Relaxed structures: F-43m CuCl(110) on Cmc21 Al4CO4(110)

5 cells of CuCl(110) on 2 of Al4CO4(110), with [001] along [1-10]; the film is strained by −3.7% and −3.8% in the plane and +4.7% along its normal. The learned potential PET-MAD placed the film on the substrate, for up to three pairs of terminations. DFT then relaxed up to 6 Å on each side of the interface, with the rest of the substrate held and the rest of the film rigid, and the same atoms of each slab alone.

The interface (64 Al, 16 C, 60 Cl, 60 Cu and 64 O atoms), relaxed in r2SCAN+rVV10:
264
Lattice="5.126 0 0 0 18.1464 0 0 0 56" pbc="T T F"
O 0.474 2.805 6.714
O 0.474 11.878 6.714
Al 4.39 1.925 7.538
Al 4.39 10.998 7.538
Al 1.533 3.632 7.738
Al 1.533 12.705 7.738
O 4.766 0.342 8.002
O 4.766 9.415 8.002
C 3.118 2.967 8.526
C 3.118 12.04 8.526
O 0.58 4.894 8.57
O 0.58 13.967 8.57
O 3.067 6.008 8.669
O 3.067 15.081 8.669
Al 3.996 4.625 9.143
Al 1.474 6.336 9.116
Al 3.996 13.698 9.143
Al 1.474 15.409 9.116
Al 4.904 9.049 9.678
Al 4.904 18.122 9.678
Al 2.468 1.869 9.967
Al 2.468 10.943 9.967
O 3.256 0.305 10.352
O 0.736 1.397 10.374
C 0.732 7.489 10.382
O 3.256 9.379 10.352
O 0.736 10.47 10.374
C 0.732 16.562 10.382
O 4.222 4.814 10.936
O 4.222 13.887 10.936
Al 2.175 8.342 11.352
Al 2.175 17.416 11.352
O 2.462 2.725 11.542
Al 4.776 6.43 11.525
O 2.462 11.798 11.542
Al 4.776 15.503 11.525
Al 0.98 1.893 12.125
O 3.298 7.243 12.118
Al 0.98 10.967 12.125
O 3.298 16.316 12.118
Al 3.605 3.798 12.309
Al 3.605 12.871 12.309
O 1.604 0.299 12.735
O 1.604 9.372 12.735
C 5.036 2.943 13.286
O 5.043 5.942 13.291
C 5.036 12.017 13.286
O 5.043 15.015 13.291
O 2.533 4.835 13.361
O 2.533 13.909 13.361
Al 3.314 6.432 13.707
Al 3.314 15.505 13.707
Al 0.853 4.527 13.922
Al 0.853 13.601 13.922
Al 1.713 9.064 14.502
Al 1.713 18.137 14.502
Al 4.379 1.895 14.718
Al 4.379 10.968 14.718
O 0.034 0.299 15.064
O 2.65 1.405 15.134
C 2.657 7.48 15.139
O 0.034 9.372 15.064
O 2.65 10.479 15.134
C 2.657 16.553 15.139
O 0.963 4.835 15.69
O 0.963 13.909 15.69
Al 4.091 8.337 16.106
Al 4.091 17.41 16.106
O 4.395 2.708 16.311
Al 1.576 6.432 16.285
O 4.395 11.781 16.311
Al 1.576 15.505 16.285
Al 2.912 1.895 16.892
O 0.093 7.245 16.866
Al 2.912 10.968 16.892
O 0.093 16.318 16.866
Al 0.397 3.8 17.072
Al 0.397 12.874 17.072
O 3.525 0.299 17.487
O 3.525 9.372 17.487
C 1.831 2.943 18.039
O 1.838 5.942 18.043
C 1.831 12.017 18.039
O 1.838 15.015 18.043
O 4.454 4.835 18.114
O 4.454 13.909 18.114
Al 0.11 6.432 18.459
Al 0.11 15.505 18.459
Al 2.775 4.527 18.675
Al 2.775 13.601 18.675
Al 3.635 9.064 19.255
Al 3.635 18.137 19.255
Al 1.174 1.895 19.47
Al 1.174 10.968 19.47
O 1.955 0.299 19.816
O 1.955 9.372 19.816
O 4.572 1.405 19.887
C 4.578 7.48 19.891
O 4.572 10.479 19.887
C 4.578 16.553 19.891
O 2.882 4.848 20.427
O 2.888 13.898 20.465
Al 0.873 8.334 20.865
Al 0.883 17.404 20.855
Al 3.502 6.438 21.029
O 1.208 2.692 21.059
O 1.212 11.766 21.093
Al 3.504 15.504 21.051
Al 4.854 1.89 21.635
O 2.028 7.269 21.62
O 2.021 16.328 21.637
Al 4.856 10.959 21.679
Al 2.32 3.813 21.794
Al 2.32 12.881 21.871
O 0.249 0.262 22.218
O 0.234 9.325 22.259
C 3.769 2.968 22.735
O 1.257 4.845 22.808
O 3.778 5.94 22.767
O 3.766 15.026 22.823
C 3.784 12.038 22.863
O 1.264 13.932 22.923
Al 2.054 6.41 23.185
Al 2.04 15.537 23.238
Al 4.72 4.504 23.425
Al 4.719 13.634 23.519
Al 0.498 0.12 24
Al 3.029 1.834 23.996
Al 0.505 9.107 24.054
Al 3.054 10.824 24.116
O 1.415 1.544 24.367
O 1.428 10.522 24.448
O 3.935 0.431 24.618
C 1.427 7.459 24.646
O 3.94 9.395 24.744
C 1.398 16.642 24.667
O 4.785 4.799 25.12
O 4.806 14.061 25.272
Al 2.912 17.433 25.523
Al 0.194 6.34 25.577
Al 2.924 8.163 25.618
Al 0.261 15.65 25.852
Cu 3.526 13.178 26.274
O 4.088 7.173 26.466
O 4.011 16.509 26.482
Cl 1.862 12.165 27.147
Cl 1.874 4.702 27.211
Cl 2.159 0.949 27.306
Cl 1.917 8.907 27.583
Cl 1.432 15.372 27.882
Cu 3.308 6.236 28.034
Cu 2.952 2.936 28.241
Cu 3.116 10.891 28.43
Cu 3.258 16.592 28.371
Cl 4.304 13.438 29.323
Cu 1.414 1.259 29.409
Cl 4.854 3.016 29.418
Cu 1.666 4.933 29.426
Cu 1.638 7.61 29.376
Cu 1.042 11.951 29.355
Cl 4.751 10.029 29.585
Cl 4.669 17.834 29.579
Cl 4.791 6.452 29.68
Cu 5.032 15.527 29.756
Cu 3.182 2.723 30.861
Cu 3.161 10.472 31.065
Cu 3.349 16.904 31.111
Cu 3.107 6.582 31.175
Cu 3.422 14.178 31.236
Cl 1.607 15.567 31.415
Cl 1.904 8.478 31.523
Cl 1.816 12.184 31.505
Cl 1.962 0.96 31.574
Cl 1.968 4.608 31.611
Cu 0.534 1.082 33.353
Cl 4.24 2.896 33.356
Cu 0.534 4.711 33.353
Cl 4.24 6.526 33.356
Cu 0.534 8.34 33.353
Cl 4.24 10.155 33.356
Cu 0.534 11.97 33.353
Cl 4.24 13.784 33.356
Cu 0.534 15.599 33.353
Cl 4.24 17.413 33.356
Cl 1.677 1.082 35.328
Cu 3.097 2.896 35.325
Cl 1.677 4.711 35.328
Cu 3.097 6.526 35.325
Cl 1.677 8.34 35.328
Cu 3.097 10.155 35.325
Cl 1.677 11.97 35.328
Cu 3.097 13.784 35.325
Cl 1.677 15.599 35.328
Cu 3.097 17.413 35.325
Cu 0.534 1.082 37.297
Cl 4.24 2.896 37.3
Cu 0.534 4.711 37.297
Cl 4.24 6.526 37.3
Cu 0.534 8.34 37.297
Cl 4.24 10.155 37.3
Cu 0.534 11.97 37.297
Cl 4.24 13.784 37.3
Cu 0.534 15.599 37.297
Cl 4.24 17.413 37.3
Cl 1.677 1.082 39.272
Cu 3.097 2.896 39.269
Cl 1.677 4.711 39.272
Cu 3.097 6.526 39.269
Cl 1.677 8.34 39.272
Cu 3.097 10.155 39.269
Cl 1.677 11.97 39.272
Cu 3.097 13.784 39.269
Cl 1.677 15.599 39.272
Cu 3.097 17.413 39.269
Cu 0.534 1.082 41.241
Cl 4.24 2.896 41.244
Cu 0.534 4.711 41.241
Cl 4.24 6.526 41.244
Cu 0.534 8.34 41.241
Cl 4.24 10.155 41.244
Cu 0.534 11.97 41.241
Cl 4.24 13.784 41.244
Cu 0.534 15.599 41.241
Cl 4.24 17.413 41.244
Cl 1.677 1.082 43.216
Cu 3.097 2.896 43.213
Cl 1.677 4.711 43.216
Cu 3.097 6.526 43.213
Cl 1.677 8.34 43.216
Cu 3.097 10.155 43.213
Cl 1.677 11.97 43.216
Cu 3.097 13.784 43.213
Cl 1.677 15.599 43.216
Cu 3.097 17.413 43.213
Cl 4.478 2.898 44.986
Cl 4.478 6.527 44.986
Cl 4.478 10.156 44.986
Cl 4.478 13.786 44.986
Cl 4.478 17.415 44.986
Cu 0.607 1.076 45.602
Cu 0.607 4.705 45.602
Cu 0.607 8.335 45.602
Cu 0.607 11.964 45.602
Cu 0.607 15.593 45.602
Cl 2.274 1.106 47.058
Cl 2.274 4.735 47.058
Cl 2.274 8.365 47.058
Cl 2.274 11.994 47.058
Cl 2.274 15.623 47.058
Cu 3.929 2.921 47.182
Cu 3.929 6.55 47.182
Cu 3.929 10.179 47.182
Cu 3.929 13.809 47.182
Cu 3.929 17.438 47.182
Cu 0.345 1.097 48.2
Cu 0.345 4.727 48.2
Cu 0.345 8.356 48.2
Cu 0.345 11.985 48.2
Cu 0.345 15.614 48.2
Cl 4.646 2.914 49.3
Cl 4.646 6.543 49.3
Cl 4.646 10.172 49.3
Cl 4.646 13.801 49.3
Cl 4.646 17.431 49.3

The strained slab of F-43m CuCl(110) alone (60 Cl and 60 Cu atoms), relaxed in r2SCAN+rVV10:
120
Lattice="5.126 0 0 0 18.1464 0 0 0 35.84" pbc="T T F"
Cl 2.142 1.093 6.893
Cl 2.139 4.72 6.891
Cl 2.142 8.353 6.893
Cl 2.14 11.98 6.894
Cl 2.146 15.61 6.895
Cu 2.991 2.908 7.991
Cu 2.991 6.535 7.984
Cu 2.992 10.168 7.992
Cu 2.992 13.793 7.992
Cu 2.992 17.427 7.992
Cu 1.491 1.095 9.034
Cu 1.493 4.726 9.033
Cu 1.496 8.352 9.034
Cu 1.491 11.982 9.035
Cu 1.494 15.611 9.035
Cl 4.914 2.908 9.128
Cl 4.912 6.537 9.125
Cl 4.914 10.165 9.129
Cl 4.915 13.795 9.128
Cl 4.915 17.424 9.129
Cu 3.246 2.885 10.599
Cu 3.238 6.516 10.59
Cu 3.246 10.146 10.6
Cu 3.248 13.777 10.6
Cu 3.248 17.404 10.6
Cl 1.972 1.076 11.229
Cl 1.971 4.705 11.228
Cl 1.973 8.336 11.228
Cl 1.972 11.967 11.229
Cl 1.972 15.595 11.229
Cu 0.59 1.08 13.002
Cl 4.296 2.895 13.004
Cu 0.59 4.709 13.002
Cl 4.296 6.524 13.004
Cu 0.59 8.339 13.002
Cl 4.296 10.153 13.004
Cu 0.59 11.968 13.002
Cl 4.296 13.783 13.004
Cu 0.59 15.597 13.002
Cl 4.296 17.412 13.004
Cl 1.733 1.08 14.976
Cu 3.153 2.895 14.974
Cl 1.733 4.709 14.976
Cu 3.153 6.524 14.974
Cl 1.733 8.339 14.976
Cu 3.153 10.153 14.974
Cl 1.733 11.968 14.976
Cu 3.153 13.783 14.974
Cl 1.733 15.597 14.976
Cu 3.153 17.412 14.974
Cu 0.59 1.08 16.946
Cl 4.296 2.895 16.948
Cu 0.59 4.709 16.946
Cl 4.296 6.524 16.948
Cu 0.59 8.339 16.946
Cl 4.296 10.153 16.948
Cu 0.59 11.968 16.946
Cl 4.296 13.783 16.948
Cu 0.59 15.597 16.946
Cl 4.296 17.412 16.948
Cl 1.733 1.08 18.92
Cu 3.153 2.895 18.918
Cl 1.733 4.709 18.92
Cu 3.153 6.524 18.918
Cl 1.733 8.339 18.92
Cu 3.153 10.153 18.918
Cl 1.733 11.968 18.92
Cu 3.153 13.783 18.918
Cl 1.733 15.597 18.92
Cu 3.153 17.412 18.918
Cu 0.59 1.08 20.89
Cl 4.296 2.895 20.892
Cu 0.59 4.709 20.89
Cl 4.296 6.524 20.892
Cu 0.59 8.339 20.89
Cl 4.296 10.153 20.892
Cu 0.59 11.968 20.89
Cl 4.296 13.783 20.892
Cu 0.59 15.597 20.89
Cl 4.296 17.412 20.892
Cl 1.733 1.08 22.864
Cu 3.153 2.895 22.861
Cl 1.733 4.709 22.864
Cu 3.153 6.524 22.861
Cl 1.733 8.339 22.864
Cu 3.153 10.153 22.861
Cl 1.733 11.968 22.864
Cu 3.153 13.783 22.861
Cl 1.733 15.597 22.864
Cu 3.153 17.412 22.861
Cl 4.534 2.896 24.634
Cl 4.534 6.526 24.634
Cl 4.534 10.155 24.634
Cl 4.534 13.784 24.634
Cl 4.534 17.413 24.634
Cu 0.663 1.075 25.251
Cu 0.663 4.704 25.251
Cu 0.663 8.333 25.251
Cu 0.663 11.962 25.251
Cu 0.663 15.592 25.251
Cl 2.33 1.105 26.707
Cl 2.33 4.734 26.707
Cl 2.33 8.363 26.707
Cl 2.33 11.992 26.707
Cl 2.33 15.622 26.707
Cu 3.985 2.919 26.831
Cu 3.985 6.549 26.831
Cu 3.985 10.178 26.831
Cu 3.985 13.807 26.831
Cu 3.985 17.436 26.831
Cu 0.401 1.096 27.848
Cu 0.401 4.725 27.848
Cu 0.401 8.354 27.848
Cu 0.401 11.984 27.848
Cu 0.401 15.613 27.848
Cl 4.702 2.912 28.948
Cl 4.702 6.541 28.948
Cl 4.702 10.171 28.948
Cl 4.702 13.8 28.948
Cl 4.702 17.429 28.948
